Relaxed point defects in ZrGaTe3 (R-3)

Each is one defect in a periodic cell, named by the atoms that it adds and removes. Nearby atoms may have rearranged, and its site needn't be the most stable one. Unless it was free, the lattice is the bulk crystal's, which may come from another functional.

One interstitial Zr atom (Ga10Te30Zr11, charge -4), loosely relaxed in r2SCAN+rVV10:
51
Lattice="0 -8.2991 -6.8778 10.7808 -6.2243 0 -3.5936 -10.3738 6.8778" pbc="T T T"
Ga -0.164 -8.275 -5.677
Te 9.271 -12.262 -5.185
Te 5.731 -10.419 -5.13
Te 2.395 -8.171 -5.051
Te 9.58 -16.876 -4.978
Te 1.993 -11.95 -4.998
Te 6.792 -14.916 -4.774
Ga 4.59 -13.19 -4.802
Te 8.477 -10.36 -2.065
Te 4.619 -12.626 -1.973
Te 0.998 -6.178 -1.961
Te 1.197 -14.653 -1.89
Te 5.017 -8.79 -1.884
Te 8.135 -18.674 -1.836
Te 4.758 -16.496 -1.78
Te 8.533 -14.711 -1.732
Te 1.267 -10.223 -1.736
Ga 3.472 -18.762 -1.24
Ga -0.048 -12.461 -1.189
Ga 7.211 -12.497 -1.25
Zr -0.129 -16.667 -0.08
Zr 3.638 -10.518 -0.082
Ga 5.185 -6.892 -0.115
Zr 2.998 -5.429 -0.113
Zr -0.104 -4.106 -0.115
Zr 7.033 -20.757 -0.04
Zr 7.122 -16.616 -0.047
Zr 3.501 -14.46 -0.017
Zr 7.445 -8.646 0
Zr 0.163 -8.111 0
Zr 6.614 -4.348 0.081
Ga 3.49 -18.575 1.135
Ga 7.124 -12.507 1.121
Ga -0.126 -12.368 1.183
Te 2.661 -8.042 1.426
Te -1.4 -14.616 1.706
Te 6.056 -18.648 1.771
Te 2.153 -16.409 1.782
Te 5.814 -14.7 1.772
Te 2.457 -12.443 1.785
Te -1.299 -10.129 1.774
Te -1.096 -6.216 1.792
Te 5.869 -10.345 1.865
Te 0.964 -14.233 4.941
Te -2.533 -12.484 4.92
Te 0.942 -10.296 4.955
Te 4.355 -16.693 5.067
Te 4.642 -12.716 5.091
Te -2.502 -8.184 5.075
Ga 6.904 -16.615 5.696
Zr -0.264 -12.367 6.798

One interstitial Zr atom (Ga10Te30Zr11, charge +3, atomic moments summing to 0.6 μB), loosely relaxed in r2SCAN+rVV10:
51
Lattice="0 -8.2991 -6.8778 10.7808 -6.2243 0 -3.5936 -10.3738 6.8778" pbc="T T T"
Ga -0.13 -8.293 -5.727
Te 5.988 -10.447 -5.153
Te 9.518 -16.8 -5.088
Te 6.201 -14.521 -5.051
Te 2.311 -12.397 -5.127
Te 9.454 -12.279 -5.063
Te 2.517 -8.248 -5.117
Zr 3.597 -10.373 -3.468
Te 8.145 -18.687 -1.883
Te 1.348 -14.714 -1.897
Te 8.518 -14.692 -1.864
Te 8.46 -10.169 -1.85
Te 0.99 -6.228 -1.882
Te 4.857 -16.472 -1.787
Te 4.679 -12.499 -1.821
Te 1.205 -10.3 -1.785
Te 4.88 -8.349 -1.807
Ga 3.541 -18.724 -1.231
Ga -0.106 -12.626 -1.199
Ga 7.328 -12.448 -1.203
Ga 3.498 -6.085 -1.209
Zr 0.023 -16.539 -0.116
Zr -0.028 -4.138 -0.125
Zr 7.192 -20.737 -0.02
Zr 7.191 -16.612 -0.04
Zr 3.586 -10.379 -0.037
Zr -0.049 -8.22 0.031
Zr 3.581 -14.582 0.059
Zr 7.222 -8.311 0.069
Ga 3.71 -18.497 1.14
Ga 0.057 -12.402 1.173
Ga 7.131 -12.425 1.173
Ga 3.694 -6.361 1.151
Te -1.256 -14.654 1.732
Te 6.24 -18.659 1.823
Te 2.253 -16.41 1.839
Te 5.919 -14.672 1.784
Te 2.6 -12.442 1.795
Te -1.266 -10.213 1.773
Te 5.869 -10.215 1.814
Te 2.301 -8.472 1.773
Te -1.044 -6.191 1.763
Te 1.296 -14.348 5.041
Te -2.273 -12.604 5.011
Te 4.866 -12.611 5.044
Te 0.999 -10.381 5.026
Te -2.312 -8.153 5.037
Te 4.641 -16.629 5.058
Ga 7.245 -16.62 5.651
Zr 3.647 -14.601 6.791
Zr 0.012 -12.444 6.858

One interstitial Zr atom (Ga10Te30Zr11, charge +1, atomic moments summing to 0.6 μB), loosely relaxed in r2SCAN+rVV10:
51
Lattice="0 -8.2991 -6.8778 10.7808 -6.2243 0 -3.5936 -10.3738 6.8778" pbc="T T T"
Zr 3.561 -10.377 -6.749
Ga -0.117 -8.318 -5.719
Te 9.505 -16.806 -5.079
Te 6.188 -14.534 -5.067
Te 2.292 -12.448 -5.08
Te 9.466 -12.3 -5.065
Te 6.012 -10.453 -5.124
Te 2.51 -8.207 -5.071
Zr 3.597 -10.372 -3.467
Te 8.149 -18.688 -1.879
Te 1.319 -14.708 -1.913
Te 8.509 -14.672 -1.865
Te 4.687 -12.537 -1.867
Te 8.473 -10.161 -1.858
Te 4.904 -8.299 -1.852
Te 1.002 -6.215 -1.862
Te 4.855 -16.494 -1.811
Te 1.179 -10.291 -1.813
Ga 3.52 -18.713 -1.225
Ga -0.098 -12.605 -1.2
Ga 7.317 -12.425 -1.215
Ga 3.532 -6.052 -1.201
Zr 3.63 -10.372 -0.187
Zr 0.058 -16.546 -0.087
Zr -0.006 -4.131 -0.092
Zr 7.194 -20.747 -0.01
Zr 7.188 -16.599 -0.048
Zr 3.544 -14.576 0.025
Zr 7.201 -8.317 0.039
Zr -0.031 -8.22 0.029
Ga 3.703 -18.513 1.143
Ga 3.66 -6.4 1.146
Ga 0.079 -12.413 1.168
Ga 7.134 -12.436 1.156
Te 2.626 -12.42 1.747
Te 6.236 -18.655 1.822
Te 5.913 -14.674 1.776
Te -1.253 -14.634 1.752
Te -1.257 -10.224 1.753
Te 5.857 -10.228 1.771
Te 2.311 -8.525 1.758
Te -1.051 -6.211 1.769
Te 2.278 -16.414 1.852
Te -2.265 -12.594 5.049
Te -2.312 -8.148 5.045
Te 4.648 -16.61 5.05
Te 1.285 -14.302 5.061
Te 4.859 -12.6 5.063
Te 0.974 -10.405 5.073
Ga 7.242 -16.61 5.665
Zr 3.629 -14.601 6.794

One interstitial Zr atom (Ga10Te30Zr11, charge -1, atomic moments summing to 0.6 μB), relaxed in r2SCAN+rVV10:
51
Lattice="0 -8.2991 -6.8778 10.7808 -6.2243 0 -3.5936 -10.3738 6.8778" pbc="T T T"
Zr 3.553 -10.379 -6.729
Ga -0.096 -8.334 -5.692
Te 6.191 -14.54 -5.062
Te 2.29 -12.461 -5.069
Te 9.489 -12.302 -5.061
Te 6.021 -10.501 -5.092
Te 9.503 -16.8 -5.04
Te 2.51 -8.185 -5.049
Zr 3.598 -10.375 -3.467
Te 8.132 -18.676 -1.887
Te 1.294 -14.67 -1.92
Te 8.483 -14.671 -1.87
Te 4.686 -12.564 -1.884
Te 8.475 -10.173 -1.895
Te 4.905 -8.29 -1.866
Te 1.002 -6.209 -1.875
Te 4.843 -16.486 -1.832
Te 1.176 -10.247 -1.842
Ga 3.529 -18.692 -1.187
Ga -0.104 -12.543 -1.242
Ga 7.29 -12.412 -1.242
Ga 3.528 -6.065 -1.206
Zr 3.642 -10.372 -0.206
Zr 0.092 -16.536 -0.061
Zr -0.023 -4.121 -0.076
Zr 7.205 -20.766 -0.023
Zr 7.173 -16.577 -0.035
Zr 3.51 -14.586 0.007
Zr 7.221 -8.326 0.018
Zr -0.049 -8.201 0.021
Ga 0.069 -12.428 1.13
Ga 7.129 -12.441 1.127
Ga 3.666 -6.388 1.143
Ga 3.701 -18.578 1.184
Te 2.612 -12.415 1.735
Te -1.259 -10.231 1.749
Te 2.315 -8.526 1.75
Te 6.245 -18.667 1.829
Te 5.894 -14.671 1.78
Te -1.245 -14.636 1.774
Te 5.853 -10.232 1.776
Te -1.072 -6.189 1.792
Te 2.307 -16.45 1.865
Te 4.672 -16.629 5.026
Te -2.254 -12.586 5.043
Te -2.291 -8.148 5.043
Te 1.287 -14.298 5.07
Te 4.856 -12.59 5.071
Te 0.985 -10.411 5.087
Ga 7.251 -16.603 5.694
Zr 3.65 -14.622 6.8

One interstitial Zr atom (Ga10Te30Zr11, charge -3, atomic moments summing to 0.6 μB), loosely relaxed in r2SCAN+rVV10:
51
Lattice="0 -8.2991 -6.8778 10.7808 -6.2243 0 -3.5936 -10.3738 6.8778" pbc="T T T"
Ga -0.135 -8.238 -5.706
Te 9.26 -12.276 -5.186
Te 5.75 -10.391 -5.17
Te 2.418 -8.192 -5.065
Te 9.606 -16.831 -5.024
Te 1.975 -12.03 -4.96
Te 6.714 -14.969 -4.76
Ga 4.618 -13.029 -4.795
Te 8.473 -10.356 -2.086
Te 4.622 -12.603 -1.963
Te 0.981 -6.19 -1.967
Te 1.203 -14.649 -1.876
Te 5.009 -8.764 -1.862
Te 8.127 -18.668 -1.838
Te 8.533 -14.715 -1.76
Te 4.745 -16.511 -1.745
Te 1.264 -10.232 -1.739
Ga 3.451 -18.797 -1.249
Ga -0.062 -12.464 -1.191
Ga 7.216 -12.5 -1.25
Zr -0.129 -16.648 -0.076
Zr 3.624 -10.517 -0.069
Ga 5.186 -6.883 -0.093
Zr 2.989 -5.439 -0.135
Zr -0.114 -4.123 -0.139
Zr 3.338 -2.052 -0.071
Zr 7.047 -20.765 -0.034
Zr 7.126 -16.599 -0.045
Zr 3.504 -14.45 -0.009
Zr 7.435 -8.683 0.004
Zr 0.138 -8.133 -0.002
Zr 6.615 -4.357 0.08
Ga 3.538 -18.517 1.124
Ga 7.122 -12.5 1.12
Ga -0.121 -12.365 1.182
Te 2.641 -8.033 1.426
Te -1.397 -14.618 1.711
Te 6.088 -18.645 1.777
Te 2.161 -16.393 1.798
Te 5.821 -14.694 1.77
Te 2.451 -12.439 1.796
Te -1.301 -10.127 1.777
Te -1.101 -6.21 1.775
Te 5.854 -10.355 1.881
Te 0.971 -14.252 4.929
Te -2.524 -12.496 4.928
Te 0.92 -10.316 4.976
Te 4.359 -16.714 5.094
Te 4.644 -12.741 5.11
Te -2.481 -8.172 5.057
Ga 6.925 -16.607 5.671

One interstitial Te atom (Ga10Te31Zr10, charge +2), loosely relaxed in r2SCAN+rVV10:
51
Lattice="0 -8.2991 -6.8778 10.7808 -6.2243 0 -3.5936 -10.3738 6.8778" pbc="T T T"
Zr 7.163 -12.416 -6.842
Te 9.901 -15.98 -5.679
Te 2.553 -12.302 -5.144
Te 6.236 -14.551 -4.981
Te 5.938 -10.488 -4.985
Te 2.711 -8.28 -4.961
Te 9.357 -12.203 -4.804
Te 1.316 -14.786 -1.852
Te 4.872 -16.431 -1.82
Te 8.5 -14.744 -1.822
Te 4.686 -12.464 -1.809
Te 1.363 -10.219 -1.848
Te 4.959 -8.461 -1.785
Ga -0.057 -12.498 -1.739
Te 1.023 -6.201 -1.734
Te 8.543 -10.303 -1.573
Te 7.978 -18.746 -1.532
Ga 3.612 -6.236 -1.189
Ga 3.614 -18.654 -1.129
Ga 7.251 -12.549 -1.091
Zr 0.298 -3.963 -0.06
Zr 0.159 -20.684 0.005
Zr 0.105 -16.621 0.046
Zr 3.582 -14.515 -0.013
Zr 3.659 -10.449 0.005
Zr 0.085 -8.432 -0.043
Zr 7.094 -16.571 0.053
Zr 7.17 -8.309 0.069
Zr 7.041 -20.685 0.267
Ga 0.01 -12.481 0.794
Ga -3.118 -17.743 0.99
Ga 3.727 -6.328 1.191
Ga 3.628 -18.62 1.252
Ga 7.067 -12.585 1.278
Te -1.234 -14.636 1.742
Te 2.512 -12.453 1.731
Te -1.246 -10.302 1.725
Te 2.341 -8.46 1.793
Te 2.312 -16.41 1.858
Te 5.75 -14.76 1.916
Te 5.91 -10.25 1.88
Te 6.128 -18.599 2.033
Te -1.296 -6.97 2.255
Te -1.032 -4.215 2.494
Te -2.115 -12.529 4.911
Te 4.447 -16.574 5.007
Te 1.065 -10.346 5.024
Te 1.299 -14.365 5.07
Te 4.868 -12.62 5.134
Te -2.515 -8.358 5.405
Ga 6.938 -16.939 5.549

One interstitial Te atom (Ga10Te31Zr10, charge +4), loosely relaxed in r2SCAN+rVV10:
51
Lattice="0 -8.2991 -6.8778 10.7808 -6.2243 0 -3.5936 -10.3738 6.8778" pbc="T T T"
Ga 0.408 -7.555 -5.815
Te 9.817 -16.227 -5.586
Te 5.945 -10.503 -5.061
Te 6.25 -14.534 -5.016
Te 9.397 -12.175 -4.925
Te 2.67 -8.338 -4.902
Te 2.89 -12.221 -4.57
Te 8.564 -14.835 -2.014
Te 8.311 -10.161 -1.961
Te 8.193 -18.771 -1.806
Te 4.885 -16.454 -1.752
Te 4.812 -8.396 -1.787
Te 1.007 -6.195 -1.818
Te 1.338 -10.205 -1.738
Te 1.397 -14.807 -1.6
Te 4.788 -12.452 -1.598
Ga 7.52 -12.557 -1.389
Ga 0.034 -12.511 -1.273
Ga 3.614 -18.732 -1.156
Ga 3.518 -6.171 -1.077
Zr -0.237 -4.143 -0.169
Zr 7.227 -16.669 -0.065
Zr 0.099 -20.657 -0.004
Zr -0.003 -8.316 -0.013
Zr 7.088 -8.171 -0.041
Zr 7.183 -20.708 0.122
Zr 0.067 -16.62 0.126
Zr 3.582 -10.258 0.148
Zr 3.648 -14.64 0.213
Ga 6.101 -12.439 0.865
Te 8.881 -12.517 1.117
Ga 3.685 -18.584 1.235
Ga 0.055 -12.337 1.158
Ga 3.676 -6.241 1.3
Te -1.219 -14.605 1.776
Te -1.278 -10.173 1.844
Te 6.244 -18.594 1.893
Te 2.612 -12.42 1.857
Te 5.921 -10.072 1.921
Te 2.225 -8.367 1.892
Te 2.303 -16.496 1.997
Te 5.916 -14.791 1.957
Te 0.273 -4.866 2.526
Te 4.506 -16.55 4.945
Te -2.183 -12.734 4.997
Te 1.25 -14.362 5.08
Te 4.93 -12.614 5.054
Te 1.045 -10.365 5.082
Te -2.489 -8.498 5.443
Ga 6.912 -17.141 5.674
Zr 3.559 -14.459 6.836

One interstitial Te atom (Ga10Te31Zr10, charge -2), relaxed in r2SCAN+rVV10:
51
Lattice="0 -8.2991 -6.8778 10.7808 -6.2243 0 -3.5936 -10.3738 6.8778" pbc="T T T"
Zr 7.051 -12.292 -6.728
Zr 3.801 -10.376 -6.697
Ga -0.018 -8.337 -5.762
Te 6.156 -14.795 -5.206
Te 2.021 -12.355 -5.193
Te 9.484 -12.347 -5.079
Te 2.529 -8.329 -5.051
Te 5.222 -11.731 -4.58
Te 4.874 -16.401 -2.113
Te 8.348 -10.333 -2.017
Te 8.41 -14.768 -1.872
Te 4.774 -8.51 -1.863
Te 0.994 -6.322 -1.892
Te 8.163 -18.722 -1.828
Te 1.31 -14.766 -1.793
Te 1.219 -10.345 -1.762
Te 4.562 -12.604 -1.479
Ga 3.583 -18.684 -1.381
Ga -0.073 -12.612 -1.152
Ga 3.555 -6.245 -1.197
Ga 7.195 -12.564 -1.149
Zr 7.167 -8.414 -0.164
Zr -0.151 -4.295 -0.197
Zr 7.208 -20.796 -0.025
Zr 6.941 -16.667 -0.001
Zr -0.038 -16.616 -0.015
Zr -0.093 -8.41 -0.034
Zr 3.667 -14.815 0.148
Zr 3.532 -10.42 0.058
Ga 4.297 -17.487 0.744
Te 2.877 -19.934 1.147
Ga 0.067 -12.388 1.216
Ga 7.238 -12.443 1.217
Ga 3.529 -6.219 1.187
Te 9.445 -8.521 1.649
Te -1.264 -14.665 1.749
Te 5.884 -10.275 1.787
Te -1.354 -10.234 1.785
Te 2.244 -8.448 1.759
Te -0.999 -6.285 1.802
Te 6.325 -18.781 1.892
Te 5.988 -14.64 1.871
Te 2.586 -12.512 1.872
Te 2.126 -16.446 1.963
Te 4.886 -12.627 4.999
Te 0.983 -10.4 5.004
Te 4.527 -16.567 5.092
Te 1.253 -14.377 5.074
Te -2.25 -12.669 5.113
Te -2.359 -8.265 5.107
Ga 7.085 -16.772 5.613

Ga in place of one Zr atom (Ga11Te30Zr9, charge +1), loosely relaxed in r2SCAN+rVV10:
50
Lattice="0 -8.2991 -6.8778 10.7808 -6.2243 0 -3.5936 -10.3738 6.8778" pbc="T T T"
Zr 3.583 -10.382 -6.863
Ga 0.034 -8.264 -5.67
Te 9.494 -16.723 -5.086
Te 2.291 -12.291 -5.057
Te 9.474 -12.294 -5.052
Te 5.896 -10.509 -5.088
Te 6.155 -14.516 -5.04
Te 2.593 -8.268 -5.048
Te 8.251 -18.702 -1.799
Te 4.875 -16.468 -1.812
Te 1.316 -14.66 -1.822
Te 8.528 -14.718 -1.76
Te 1.296 -10.188 -1.822
Te 8.434 -10.245 -1.764
Te 4.862 -8.408 -1.796
Te 0.931 -6.281 -1.751
Te 4.691 -12.436 -1.744
Ga 7.268 -12.539 -1.318
Ga 3.579 -18.71 -1.232
Ga 0.08 -12.413 -1.219
Ga 3.474 -6.213 -1.186
Zr 7.182 -20.762 0.029
Zr 7.15 -16.698 -0.015
Zr -0.004 -16.628 -0.033
Zr 3.572 -14.534 0.021
Zr 3.586 -10.336 -0.01
Ga 0.058 -8.344 0
Zr 7.161 -8.235 0.013
Zr 0.029 -4.063 -0.025
Ga 3.579 -18.646 1.168
Ga -0.073 -12.362 1.231
Ga 3.584 -6.28 1.216
Ga 7.29 -12.452 1.359
Te -0.955 -6.274 1.735
Te 6.141 -18.681 1.844
Te 2.297 -16.442 1.832
Te 5.952 -14.665 1.782
Te -1.271 -14.636 1.783
Te 2.552 -12.46 1.76
Te 5.916 -10.259 1.787
Te -1.289 -10.151 1.784
Te 2.305 -8.482 1.826
Te 4.602 -16.604 5.03
Te -2.313 -12.591 5.015
Te 4.883 -12.619 5.029
Te 1.245 -14.392 5.091
Te 1 -10.379 5.05
Te -2.326 -8.153 5.082
Ga 7.153 -16.611 5.696
Zr 3.579 -14.51 6.851

Ga in place of one Zr atom (Ga11Te30Zr9, charge -1), relaxed in r2SCAN+rVV10:
50
Lattice="0 -8.2991 -6.8778 10.7808 -6.2243 0 -3.5936 -10.3738 6.8778" pbc="T T T"
Zr 3.58 -10.377 -6.868
Ga 0.02 -8.28 -5.698
Te 9.501 -16.736 -5.106
Te 6.151 -14.532 -5.08
Te 2.32 -12.3 -5.109
Te 9.47 -12.309 -5.073
Te 5.905 -10.515 -5.092
Te 2.58 -8.278 -5.079
Te 8.23 -18.703 -1.782
Te 4.872 -16.45 -1.808
Te 1.309 -14.655 -1.812
Te 8.532 -14.74 -1.808
Te 4.638 -12.479 -1.813
Te 8.434 -10.259 -1.776
Te 1.293 -10.203 -1.793
Te 4.875 -8.422 -1.807
Te 0.954 -6.247 -1.835
Ga 3.579 -18.665 -1.203
Ga 7.211 -12.584 -1.203
Ga 0.07 -12.416 -1.197
Ga 3.473 -6.208 -1.209
Zr 7.182 -20.722 0.023
Zr -0.006 -16.602 -0.046
Zr 7.175 -16.638 -0.003
Zr 3.594 -14.522 0.044
Zr 3.633 -10.408 -0.033
Ga 0.005 -8.271 -0.042
Zr 7.169 -8.299 -0.013
Zr -0.003 -4.1 -0.049
Ga 3.58 -18.655 1.177
Ga -0.059 -12.358 1.194
Ga 7.328 -12.418 1.188
Ga 3.583 -6.316 1.178
Te 2.275 -8.492 1.74
Te 6.143 -18.678 1.835
Te 2.283 -16.449 1.829
Te -1.271 -14.636 1.768
Te 5.931 -14.634 1.76
Te 2.556 -12.458 1.791
Te 5.927 -10.255 1.802
Te -1.297 -10.154 1.796
Te -0.919 -6.242 1.765
Te 4.604 -16.595 5.042
Te -2.295 -12.572 5.016
Te 1.248 -14.39 5.094
Te 4.869 -12.589 5.056
Te 1.013 -10.357 5.053
Te -2.335 -8.145 5.09
Ga 7.162 -16.608 5.676
Zr 3.592 -14.527 6.852

Ga in place of one Zr atom (Ga11Te30Zr9, charge -3), relaxed in r2SCAN+rVV10:
50
Lattice="0 -8.2991 -6.8778 10.7808 -6.2243 0 -3.5936 -10.3738 6.8778" pbc="T T T"
Ga -0.042 -8.273 -5.713
Te 9.499 -16.714 -5.108
Te 6.165 -14.527 -5.052
Te 2.339 -12.305 -5.104
Te 9.455 -12.289 -5.055
Te 5.868 -10.528 -5.096
Te 2.535 -8.266 -5.101
Te 0.986 -6.136 -1.874
Te 8.233 -18.706 -1.787
Te 4.856 -16.468 -1.789
Te 8.468 -14.768 -1.843
Te 1.302 -14.664 -1.816
Te 4.643 -12.495 -1.758
Te 8.436 -10.268 -1.762
Te 1.347 -10.233 -1.83
Te 4.876 -8.409 -1.807
Ga 3.575 -18.669 -1.204
Ga 7.215 -12.602 -1.198
Ga 0.084 -12.406 -1.205
Ga 3.485 -6.201 -1.194
Zr 0.023 -16.599 -0.051
Ga 0.004 -8.267 -0.065
Zr 7.161 -20.717 0.024
Zr 7.223 -16.644 -0.004
Zr 3.599 -14.53 0.03
Zr 3.608 -10.366 -0.012
Zr 7.179 -8.312 0.009
Zr 7.168 -4.173 -0.016
Zr 0.026 -4.13 -0.046
Zr 3.521 -2.044 -0.001
Ga 3.557 -18.697 1.17
Ga -0.061 -12.36 1.18
Ga 7.358 -12.414 1.191
Ga 3.599 -6.326 1.18
Te -1.26 -14.65 1.74
Te 5.942 -14.627 1.749
Te 6.115 -18.699 1.821
Te 2.288 -16.476 1.829
Te 2.539 -12.465 1.795
Te 5.949 -10.265 1.783
Te -1.36 -10.224 1.839
Te 2.37 -8.526 1.803
Te -0.903 -6.177 1.782
Te -2.305 -12.53 4.994
Te 1.013 -10.375 5.046
Te 4.604 -16.594 5.052
Te 1.243 -14.376 5.096
Te 4.871 -12.598 5.055
Te -2.321 -8.123 5.084
Ga 7.185 -16.563 5.669

Ga in place of one Zr atom (Ga11Te30Zr9, charge -2, atomic moments summing to 0.6 μB), relaxed in r2SCAN+rVV10:
50
Lattice="0 -8.2991 -6.8778 10.7808 -6.2243 0 -3.5936 -10.3738 6.8778" pbc="T T T"
Ga -0.015 -8.277 -5.705
Te 9.503 -16.723 -5.103
Te 6.162 -14.527 -5.066
Te 2.333 -12.302 -5.103
Te 9.46 -12.3 -5.066
Te 5.885 -10.523 -5.098
Te 2.557 -8.273 -5.096
Te 8.227 -18.705 -1.784
Te 4.86 -16.457 -1.804
Te 8.508 -14.752 -1.825
Te 1.308 -14.657 -1.812
Te 4.644 -12.484 -1.79
Te 8.435 -10.262 -1.769
Te 1.32 -10.217 -1.809
Te 4.876 -8.419 -1.811
Te 0.977 -6.196 -1.848
Ga 3.575 -18.663 -1.208
Ga 7.213 -12.593 -1.199
Ga 0.071 -12.412 -1.2
Ga 3.486 -6.21 -1.199
Ga 0.007 -8.274 -0.054
Zr 7.168 -20.716 0.026
Zr 0.006 -16.598 -0.05
Zr 7.199 -16.633 -0.002
Zr 3.602 -14.521 0.033
Zr 3.615 -10.383 -0.022
Zr 7.177 -8.311 0.002
Zr 0.014 -4.128 -0.045
Zr 3.551 -2.063 0
Ga 3.569 -18.68 1.169
Ga -0.058 -12.359 1.187
Ga 7.341 -12.41 1.191
Ga 3.594 -6.318 1.182
Te 6.127 -18.691 1.834
Te 2.289 -16.463 1.821
Te -1.268 -14.641 1.752
Te 5.933 -14.627 1.755
Te 2.547 -12.465 1.79
Te 5.935 -10.259 1.802
Te -1.333 -10.191 1.816
Te 2.318 -8.507 1.77
Te -0.914 -6.218 1.771
Te -2.299 -12.552 5.007
Te 1.01 -10.363 5.05
Te 4.606 -16.594 5.052
Te 1.248 -14.384 5.096
Te 4.868 -12.593 5.057
Te -2.332 -8.13 5.087
Ga 7.18 -16.584 5.672
Zr 3.582 -14.536 6.856

Ga in place of one Te atom (Ga11Te29Zr10, charge +1), loosely relaxed in r2SCAN+rVV10:
50
Lattice="0 -8.2991 -6.8778 10.7808 -6.2243 0 -3.5936 -10.3738 6.8778" pbc="T T T"
Zr 3.62 -10.338 -6.817
Te 9.534 -16.691 -5.154
Te 6.046 -10.575 -5.156
Te 6.3 -14.446 -5.15
Te 2.561 -8.308 -5.093
Te 2.334 -12.291 -5.012
Ga -0.335 -7.639 -4.063
Te 8.177 -18.602 -1.946
Te 1.274 -14.685 -1.865
Te 4.591 -12.436 -1.859
Te 4.914 -8.477 -1.926
Te 4.861 -16.396 -1.835
Te 8.469 -14.666 -1.772
Te 8.508 -10.262 -1.836
Te 1.222 -10.232 -1.799
Te 1.053 -6.237 -1.736
Ga 3.521 -18.617 -1.246
Ga -0.058 -12.497 -1.22
Ga 7.139 -12.438 -1.205
Ga 3.669 -6.279 -1.222
Zr 7.208 -20.632 -0.233
Zr 3.574 -10.375 -0.06
Zr 7.192 -8.281 -0.092
Ga 6.332 -23.475 0.045
Zr 7.114 -16.59 0.003
Zr -0.02 -16.548 -0.021
Zr 3.568 -14.499 -0.001
Zr -0.002 -4.134 0.044
Zr 0.017 -8.331 0.105
Ga 0.449 -0.67 0.112
Ga 3.604 -18.615 1.127
Ga -0.075 -12.428 1.174
Ga 7.184 -12.4 1.178
Ga 3.699 -6.12 1.163
Te 6.163 -18.758 1.76
Te 2.27 -16.423 1.823
Te -1.424 -14.678 1.772
Te 5.88 -14.66 1.789
Te 2.516 -12.41 1.763
Te 5.882 -10.168 1.774
Te 2.391 -8.372 1.76
Te -1.033 -6.232 1.846
Te -1.351 -10.229 1.857
Te 1.205 -14.329 4.938
Te 4.831 -12.492 4.937
Te 0.962 -10.343 5.042
Te 4.732 -16.589 5.079
Te -2.263 -12.602 5.091
Te -2.401 -8.243 5.146
Zr 3.47 -14.499 6.59

Ga in place of one Te atom (Ga11Te29Zr10, charge +3), loosely relaxed in r2SCAN+rVV10:
50
Lattice="0 -8.2991 -6.8778 10.7808 -6.2243 0 -3.5936 -10.3738 6.8778" pbc="T T T"
Zr 3.646 -10.265 -6.716
Ga 0.43 -8.978 -6.104
Te 6.31 -14.425 -5.099
Te 9.495 -16.786 -4.982
Te 2.321 -12.271 -5.013
Te 6.014 -10.496 -5.019
Te 2.647 -8.271 -4.942
Te 8.234 -18.582 -1.863
Te 4.87 -16.381 -1.806
Te 1.284 -14.687 -1.837
Te 8.49 -14.689 -1.791
Te 4.573 -12.426 -1.797
Te 1.288 -10.219 -1.757
Te 4.914 -8.445 -1.805
Te 0.962 -6.22 -1.782
Te 8.47 -10.265 -1.727
Ga 3.551 -18.575 -1.191
Ga 7.124 -12.527 -1.153
Ga 0.039 -12.478 -1.125
Ga 3.519 -6.305 -1.122
Zr 7.165 -20.454 -0.114
Zr 0.09 -16.553 0.018
Zr 7.145 -16.51 0.01
Zr 3.588 -14.466 0.043
Zr 3.558 -10.367 0.04
Zr 7.143 -8.391 0.063
Zr 0.043 -8.316 0.09
Zr -0.075 -4.265 0.152
Ga 6.295 -23.394 0.432
Ga 3.584 -18.579 1.191
Ga 7.195 -12.394 1.239
Ga -0.065 -12.431 1.266
Ga 3.706 -6.121 1.258
Te -1.421 -14.697 1.773
Te 5.871 -14.67 1.838
Te 2.358 -8.377 1.83
Te 6.14 -18.693 1.858
Te 2.253 -16.395 1.907
Te 2.54 -12.423 1.853
Te -1.329 -10.208 1.871
Te 5.888 -10.193 1.911
Te -1.041 -6.275 1.943
Te 4.841 -12.508 5.047
Te 4.596 -16.553 5.124
Te 1.165 -14.345 5.092
Te 0.968 -10.341 5.085
Te -2.374 -8.093 5.131
Ga 7.172 -16.576 5.184
Te -2.309 -12.585 5.227
Zr 3.39 -14.372 6.748

Ga in place of one Te atom (Ga11Te29Zr10, charge -1), loosely relaxed in r2SCAN+rVV10:
50
Lattice="0 -8.2991 -6.8778 10.7808 -6.2243 0 -3.5936 -10.3738 6.8778" pbc="T T T"
Te 9.534 -16.627 -5.254
Te 2.528 -8.319 -5.182
Te 2.313 -12.32 -5.061
Te 5.962 -10.609 -5.129
Te 6.186 -14.647 -4.968
Ga -0.303 -7.591 -4.47
Te 8.23 -18.469 -2.103
Te 8.476 -10.252 -1.886
Te 4.85 -8.454 -1.892
Te 4.856 -16.544 -1.781
Te 1.33 -14.683 -1.844
Te 8.503 -14.621 -1.81
Te 4.624 -12.49 -1.846
Te 1.246 -10.239 -1.805
Te 1.009 -6.239 -1.823
Ga -0.055 -12.473 -1.258
Ga 3.597 -6.194 -1.26
Ga 3.656 -18.855 -1.213
Ga 7.159 -12.415 -1.186
Zr 7.652 -20.509 -0.188
Zr 3.635 -10.364 -0.085
Zr 6.796 -4.423 -0.132
Zr -0.023 -20.715 0.006
Zr 0.054 -16.672 -0.044
Zr 7.178 -16.601 -0.043
Zr 3.576 -14.568 -0.002
Zr 7.2 -8.354 -0.047
Zr 0 -4.11 -0.011
Zr -0.006 -8.314 0.06
Ga 5.67 -22.174 0.793
Ga 0.012 -12.542 1.123
Ga 3.655 -6.194 1.116
Ga 3.65 -18.72 1.161
Ga 7.228 -12.477 1.189
Te 6.261 -18.74 1.747
Te 2.382 -16.509 1.822
Te 5.938 -14.704 1.787
Te 2.575 -12.475 1.77
Te -1.258 -10.285 1.792
Te 5.863 -10.277 1.798
Te 2.373 -8.422 1.75
Te -1.008 -6.234 1.841
Te -1.206 -14.774 1.894
Te 1.128 -14.29 4.856
Te 1.086 -10.417 5.021
Te 4.986 -12.769 5.136
Te -2.369 -12.494 5.147
Te 4.655 -16.655 5.168
Te -2.293 -8.255 5.212
Ga 7.176 -16.764 6.61
